Relaxed structures: CaNi5In

In CaNi5In, one Ni atom in 30 (6-fold site) was replaced by Ag or Au. All runs used one cell of 42 atoms, in which the atoms and the lattice relaxed.

CaNi5In (C2/m), spin-polarized, relaxed in r2SCAN:
{"group": "C2/m", "cell": {"a": 8.366, "b": 4.832, "c": 10.193, "beta": 105.88}, "sites": [["Ca", "2a", 0, 0, 0], ["Ca", "2d", 0, 0.5, 0.5], ["In", "4i", 0.111, 0.5, 0.8329], ["Ni", "4i", 0.0663, 0, 0.7017], ["Ni", "4i", 0.1661, 0, 0.4987], ["Ni", "4i", 0.1995, 0.5, 0.0988], ["Ni", "8j", 0.1824, 0.2487, 0.2985]]}

CaNi5In (C2/m), spin-polarized, relaxed in PBEsol:
{"group": "C2/m", "cell": {"a": 8.319, "b": 4.803, "c": 10.14, "beta": 105.86}, "sites": [["Ca", "2a", 0, 0, 0], ["Ca", "2d", 0, 0.5, 0.5], ["In", "4i", 0.1109, 0.5, 0.8328], ["Ni", "4i", 0.0664, 0, 0.7021], ["Ni", "4i", 0.1663, 0, 0.4991], ["Ni", "4i", 0.1993, 0.5, 0.0976], ["Ni", "8j", 0.1822, 0.2486, 0.2979]]}

Ag substituting for Ni (6-fold site) in CaNi5In (C2/m), 1 in 30, spin-polarized, relaxed in r2SCAN:
42
Lattice="-7.2733 -4.1992 0.0002 0.0023 -8.4024 0.0001 2.4242 1.3996 9.8546" pbc="T T T"
Ni -2.464 -6.975 0.964
Ni -4.806 -2.775 0.965
Ni 0.003 -2.849 0.964
In -4.832 -5.609 1.632
In 0.002 -5.584 1.632
In -2.441 -1.409 1.663
Ni -1.219 -7.694 2.827
Ni -6.053 -3.495 2.824
Ni 0.003 -1.412 2.827
Ni -4.849 -9.793 2.95
Ni -6.051 -7.707 2.946
Ni -3.645 -7.704 2.946
Ni -2.424 -5.59 2.946
Ni -3.63 -3.506 2.95
Ni -1.219 -3.508 2.946
Ni -4.847 -8.404 4.913
Ni -2.425 -7.001 4.938
Ca -4.805 -5.625 4.925
Ca 0.001 -5.552 4.925
Ni -2.426 -4.199 4.913
Ni -4.847 -2.798 4.946
Ni 0 -2.803 4.938
Ca -2.467 -1.424 4.935
Ag 0.003 0.001 4.935
Ni -4.847 -9.805 6.916
Ni -3.631 -7.698 6.903
Ni -2.424 -5.606 6.901
Ni -3.639 -3.498 6.916
Ni -1.207 -3.499 6.903
Ni 1.209 -3.499 6.901
Ni -1.25 -7.679 7.027
Ni 0 -1.446 7.027
Ni 1.248 0.72 7.04
In -4.829 -5.611 8.211
In 0.002 -5.58 8.211
In -2.443 -1.41 8.214
Ni -4.848 -8.383 8.867
Ni -2.409 -4.21 8.867
Ni -0.018 -0.01 8.928
Ca 2.42 1.397 9.846
Ca -2.419 -7.003 9.852
Ca 0.001 -2.797 9.852

Ag substituting for Ni (6-fold site) in CaNi5In (C2/m), 1 in 30, spin-polarized, relaxed in PBEsol:
42
Lattice="-7.229 -4.1736 0.0016 0.0006 -8.3482 0.0008 2.4081 1.3903 9.8045" pbc="T T T"
Ni -2.451 -6.933 0.944
Ni -4.779 -2.759 0.945
Ni 0 -2.831 0.943
In -4.805 -5.574 1.627
In 0 -5.549 1.626
In -2.426 -1.401 1.66
Ni -1.212 -7.644 2.813
Ni -6.016 -3.473 2.813
Ni 0.003 -1.402 2.812
Ni -4.821 -9.732 2.93
Ni -6.017 -7.658 2.925
Ni -3.623 -7.655 2.927
Ni -2.411 -5.556 2.925
Ni -3.61 -3.484 2.929
Ni -1.211 -3.485 2.926
Ni -4.819 -8.35 4.893
Ni -2.407 -6.959 4.912
Ca -4.775 -5.591 4.9
Ca -0.001 -5.514 4.899
Ni -2.412 -4.173 4.892
Ni -4.823 -2.784 4.919
Ni 0 -2.78 4.911
Ca -2.455 -1.417 4.91
Ag 0 0 4.911
Ni -4.822 -9.744 6.886
Ni -3.61 -7.651 6.875
Ni -2.409 -5.571 6.874
Ni -3.62 -3.478 6.885
Ni -1.201 -3.475 6.874
Ni 1.2 -3.475 6.874
Ni -1.241 -7.633 6.999
Ni -0.001 -1.433 6.998
Ni 1.237 0.714 7.007
In -4.8 -5.576 8.168
In 0 -5.543 8.167
In -2.431 -1.404 8.17
Ni -4.819 -8.333 8.837
Ni -2.397 -4.182 8.836
Ni -0.015 -0.008 8.899
Ca -2.407 -6.959 9.803
Ca -0.001 -2.779 9.802
Ca 2.404 1.388 9.801

Au substituting for Ni (6-fold site) in CaNi5In (C2/m), 1 in 30, spin-polarized, relaxed in r2SCAN:
42
Lattice="-7.277 -4.2014 0.0001 0.0024 -8.407 0 2.4256 1.4004 9.8559" pbc="T T T"
Ni -2.468 -6.978 0.965
Ni 0.002 -2.854 0.965
Ni -4.805 -2.774 0.966
In -4.838 -5.61 1.632
In 0.002 -5.59 1.632
In -2.439 -1.408 1.659
Ni -1.224 -7.695 2.83
Ni -6.05 -3.493 2.827
Ni 0.003 -1.418 2.83
Ni -4.847 -9.796 2.949
Ni -6.054 -7.715 2.945
Ni -3.65 -7.706 2.946
Ni -2.429 -5.591 2.945
Ni -3.628 -3.505 2.949
Ni -1.22 -3.513 2.946
Ni -4.849 -8.409 4.916
Ni -2.43 -7.002 4.94
Ca -4.804 -5.63 4.926
Ca 0.001 -5.551 4.926
Ni -2.427 -4.201 4.916
Ni -4.846 -2.798 4.949
Ni 0 -2.809 4.94
Ca -2.472 -1.427 4.935
Au 0.004 0.002 4.923
Ni -4.846 -9.809 6.923
Ni -3.635 -7.7 6.908
Ni -2.428 -5.608 6.907
Ni -3.638 -3.498 6.923
Ni -1.206 -3.504 6.908
Ni 1.209 -3.504 6.907
Ni -1.25 -7.683 7.014
Ni 0 -1.447 7.014
Ni 1.248 0.721 7.03
In -4.837 -5.61 8.214
In 0.002 -5.589 8.214
In -2.44 -1.409 8.216
Ni -4.851 -8.385 8.871
Ni -2.407 -4.214 8.87
Ni -0.021 -0.012 8.925
Ca -2.422 -7.006 9.853
Ca 0.001 -2.8 9.853
Ca 2.423 1.399 9.852

Au substituting for Ni (6-fold site) in CaNi5In (C2/m), 1 in 30, spin-polarized, relaxed in PBEsol:
42
Lattice="-7.2335 -4.1762 0.0016 0.0006 -8.3535 0.0008 2.4095 1.3911 9.804" pbc="T T T"
Ni -2.454 -6.937 0.945
Ni -4.779 -2.759 0.946
Ni -0.001 -2.834 0.944
In -4.81 -5.576 1.627
In 0 -5.555 1.626
In -2.425 -1.4 1.657
Ni -1.217 -7.647 2.814
Ni -6.015 -3.473 2.814
Ni 0.003 -1.408 2.814
Ni -4.821 -9.737 2.929
Ni -6.021 -7.666 2.924
Ni -3.629 -7.658 2.926
Ni -2.416 -5.558 2.924
Ni -3.609 -3.484 2.928
Ni -1.212 -3.491 2.925
Ni -4.823 -8.356 4.895
Ni -2.411 -6.962 4.912
Ca -4.774 -5.598 4.901
Ca -0.001 -5.513 4.9
Ni -2.414 -4.176 4.894
Ni -4.824 -2.785 4.921
Ni 0 -2.784 4.911
Ca -2.461 -1.421 4.91
Au 0.001 0.001 4.9
Ni -4.821 -9.749 6.891
Ni -3.614 -7.653 6.878
Ni -2.414 -5.574 6.877
Ni -3.62 -3.478 6.89
Ni -1.201 -3.481 6.877
Ni 1.2 -3.48 6.876
Ni -1.242 -7.637 6.987
Ni -0.001 -1.434 6.987
Ni 1.237 0.714 6.998
In -4.807 -5.577 8.169
In 0 -5.551 8.168
In -2.429 -1.402 8.17
Ni -4.823 -8.335 8.838
Ni -2.395 -4.186 8.837
Ni -0.017 -0.01 8.896
Ca -2.41 -6.963 9.804
Ca -0.001 -2.782 9.803
Ca 2.406 1.389 9.803
